Relaxed structures: F-43m ScAuSn(100) on Pnnm OsAs2(101)

2 cells of ScAuSn(100) on 1 of OsAs2(101), with [001] along [010]; the film is strained by −3.9% and −3.9% in the plane and +4.5% along its normal. The learned potential PET-MAD placed the film on the substrate, for up to three pairs of terminations. DFT then relaxed up to 6 Å on each side of the interface, with the rest of the substrate held and the rest of the film rigid, and the same atoms of each slab alone.

The strained slab of F-43m ScAuSn(100) alone (14 Au, 14 Sc and 14 Sn atoms), relaxed in r2SCAN+rVV10:
42
Lattice="6.1967 0 0 0 6.2004 0 0 0 38.4" pbc="T T F"
Au 1.629 1.414 7.699
Sn 6.17 3.071 9.012
Sn 3.286 5.955 9.01
Sc 3.252 3.037 9.156
Sc 0.007 5.99 9.157
Au 4.728 1.413 10.804
Au 1.63 4.514 10.804
Sc 0.088 2.956 12.455
Sn 3.184 2.968 12.478
Sn 0.076 6.058 12.478
Sc 3.172 6.07 12.456
Au 1.63 1.412 14.143
Au 4.729 4.512 14.143
Sn 0.081 2.962 15.828
Sc 3.179 2.962 15.828
Sc 0.081 6.062 15.828
Sn 3.179 6.062 15.828
Au 4.729 1.412 17.513
Au 1.63 4.512 17.513
Sc 0.081 2.962 19.198
Sn 3.179 2.962 19.198
Sn 0.081 6.062 19.198
Sc 3.179 6.062 19.198
Au 1.63 1.412 20.883
Au 4.729 4.512 20.883
Sn 0.081 2.962 22.568
Sc 3.179 2.962 22.568
Sc 0.081 6.062 22.568
Sn 3.179 6.062 22.568
Au 4.729 1.412 24.253
Au 1.63 4.512 24.253
Sc 0.082 2.963 25.931
Sn 3.179 2.965 25.914
Sn 0.085 6.062 25.914
Sc 3.179 6.062 25.931
Au 1.631 1.413 27.596
Au 4.731 4.513 27.596
Sc 3.144 3.001 29.218
Sc 0.119 6.027 29.218
Sn 0.187 3.069 29.412
Sn 3.069 5.951 29.402
Au 4.721 1.405 30.765
